Relaxed structures: I41md NbAs(001) on Pm-3m BaSnO3(110)

6 cells of NbAs(001) on 3 of BaSnO3(110), with [010] along [1-11]; the film is strained by +3.4% and −2.5% in the plane and −0.2% along its normal. The learned potential PET-MAD placed the film on the substrate, for up to three pairs of terminations. DFT then relaxed up to 6 Å on each side of the interface, with the rest of the substrate held and the rest of the film rigid, and the same atoms of each slab alone.

The interface (24 As, 21 Ba, 24 Nb, 63 O and 21 Sn atoms), relaxed in r2SCAN+rVV10:
153
Lattice="4.1233 5.8312 0 -8.2465 5.8312 0 0 0 44.8" pbc="T T F"
O -6.184 4.471 6.604
O -2.061 4.47 6.604
O 2.063 4.471 6.604
Ba -4.122 5.684 7.612
Ba 0.001 5.684 7.612
Ba -4.122 11.515 7.612
O 0.001 2.621 7.756
O -4.122 8.452 7.756
O 0.001 8.452 7.756
Sn -2.06 2.974 7.853
Sn 2.063 2.974 7.853
Sn -2.06 8.805 7.853
O -6.185 7.136 9.051
O -2.061 7.136 9.051
O 2.062 7.136 9.051
O -2.065 4.23 9.424
O 2.058 4.23 9.424
O -2.065 10.061 9.424
O -0.001 0.017 10.683
Ba -0.002 2.889 10.734
Sn -6.185 5.826 10.687
O -4.124 5.848 10.683
Sn -2.062 5.826 10.687
O -0.001 5.848 10.683
Sn 2.061 5.826 10.687
Ba -4.126 8.72 10.734
Ba -0.003 8.72 10.734
O -2.062 1.458 12.156
O -6.185 4.373 12.156
O -2.062 4.373 12.156
O 2.062 4.373 12.156
O -6.185 7.289 12.156
O -2.062 7.289 12.156
Ba 0 0 13.614
O -4.123 2.916 13.614
Sn -2.062 2.916 13.614
O 0 2.916 13.614
Sn 2.062 2.916 13.614
Ba -4.123 5.831 13.614
Ba 0 5.831 13.614
O -4.123 8.747 13.614
Sn -2.062 8.747 13.614
O -2.062 1.458 15.072
O -6.185 4.373 15.072
O -2.062 4.373 15.072
O 2.062 4.373 15.072
O -6.185 7.289 15.072
O -2.062 7.289 15.072
O 0 0 16.529
Ba -4.123 2.916 16.529
Ba 0 2.916 16.529
Sn -6.185 5.831 16.529
O -4.123 5.831 16.529
Sn -2.062 5.831 16.529
O 0 5.831 16.529
Sn 2.062 5.831 16.529
Ba -4.123 8.747 16.529
O -2.062 1.458 17.987
O -6.185 4.373 17.987
O -2.062 4.373 17.987
O 2.062 4.373 17.987
O -6.185 7.289 17.987
O -2.062 7.289 17.987
Ba 0 0 19.445
O -4.123 2.916 19.445
Sn -2.062 2.916 19.445
O 0 2.916 19.445
Sn 2.062 2.916 19.445
Ba -4.123 5.831 19.445
Ba 0 5.831 19.445
O -4.123 8.747 19.445
Sn -2.062 8.747 19.445
O -2.062 1.458 20.903
O -6.185 4.373 20.903
O -2.062 4.373 20.903
O 2.062 4.373 20.903
O -6.185 7.289 20.903
O -2.062 7.289 20.903
Ba -4.076 2.9 22.239
Ba -0.009 2.881 22.327
Ba -4.108 8.791 22.31
O -4.134 11.646 22.347
Sn -6.192 5.846 22.379
Sn -2.043 5.832 22.376
O -0.023 5.823 22.358
Sn 2.053 5.809 22.378
O -4.105 5.863 22.421
O 1.937 4.332 23.82
O -6.241 7.324 23.834
O 2.071 7.274 23.765
O -2.202 10.247 23.834
O -2.064 4.331 23.865
O -1.993 7.351 23.915
Ba -3.898 6.096 25.194
Ba -0.041 5.512 25.299
Ba -8.084 5.908 25.328
Sn -1.406 8.892 25.288
Sn -2.373 2.812 25.407
Sn -5.902 8.777 25.399
O 0.433 2.838 26.344
O -2.952 9.388 26.58
O -2.363 4.688 26.725
O 2.148 5.415 26.731
O -5.834 6.506 26.768
O -1.034 7.366 26.799
Nb 0.181 2.687 28.343
Nb -2.81 4.608 28.544
Nb -3.426 9.434 28.45
Nb 2.093 5.524 28.56
Nb -5.368 6.474 28.559
Nb -0.48 7.481 28.584
As -2.184 2.218 29.399
As -0.328 4.996 29.43
As -7.826 6.077 29.405
As -2.959 7.069 29.444
As -5.181 4.022 29.451
As -5.784 8.912 29.452
Nb -0.933 1.188 31.436
Nb -3.696 3.11 31.429
Nb 1.088 4.074 31.439
Nb -6.478 5.06 31.441
Nb -1.636 6.035 31.446
Nb -4.381 7.987 31.443
As -1.304 3.604 32.41
As -4.052 5.543 32.387
As 0.773 6.516 32.388
As -6.786 7.489 32.405
As -1.977 8.466 32.411
As -4.75 10.412 32.397
Nb -2.328 2.146 34.337
Nb -5.077 4.089 34.337
Nb -0.267 5.061 34.337
Nb -7.826 6.033 34.337
Nb -3.016 7.005 34.337
Nb -5.765 8.949 34.337
As 0.077 2.63 35.326
As -2.672 4.574 35.326
As 2.138 5.546 35.326
As -5.421 6.518 35.326
As -0.61 7.489 35.326
As -3.359 9.433 35.326
Nb -1.296 3.601 37.347
Nb -4.045 5.545 37.347
Nb 0.765 6.516 37.347
Nb -6.794 7.488 37.347
Nb -1.983 8.46 37.347
Nb -4.732 10.404 37.347
As -0.955 1.171 38.253
As -3.703 3.114 38.253
As 1.107 4.086 38.253
As -6.452 5.058 38.253
As -1.642 6.03 38.253
As -4.391 7.974 38.253

The strained slab of I41md NbAs(001) alone (24 As and 24 Nb atoms), relaxed in r2SCAN+rVV10:
48
Lattice="4.1233 5.8312 0 -8.2465 5.8312 0 0 0 22.4" pbc="T T F"
Nb 0.096 2.621 6.258
Nb -2.652 4.566 6.258
Nb 2.158 5.537 6.259
Nb -5.401 6.508 6.258
Nb -0.591 7.48 6.259
Nb -3.339 9.425 6.259
As -2.309 2.136 7.048
As -5.057 4.079 7.048
As -0.247 5.051 7.049
As -7.806 6.023 7.049
As -2.996 6.995 7.049
As -5.745 8.938 7.048
Nb -0.934 1.163 9.05
Nb -3.683 3.107 9.05
Nb 1.127 4.079 9.05
Nb -6.432 5.051 9.05
Nb -1.622 6.023 9.05
Nb -4.371 7.966 9.05
As -1.278 3.593 10.021
As -4.027 5.537 10.021
As 0.784 6.509 10.021
As -6.776 7.48 10.021
As -1.965 8.452 10.021
As -4.714 10.396 10.021
Nb -2.309 2.135 11.951
Nb -5.058 4.079 11.951
Nb -0.247 5.051 11.951
Nb -7.806 6.023 11.951
Nb -2.996 6.995 11.951
Nb -5.745 8.938 11.951
As 0.097 2.62 12.939
As -2.652 4.564 12.939
As 2.158 5.535 12.939
As -5.401 6.507 12.939
As -0.591 7.479 12.939
As -3.339 9.423 12.939
Nb -1.276 3.591 14.96
Nb -4.025 5.534 14.96
Nb 0.785 6.506 14.96
Nb -6.774 7.478 14.96
Nb -1.964 8.45 14.96
Nb -4.712 10.394 14.96
As -0.935 1.16 15.866
As -3.684 3.104 15.866
As 1.127 4.076 15.866
As -6.432 5.048 15.866
As -1.622 6.02 15.866
As -4.371 7.963 15.866
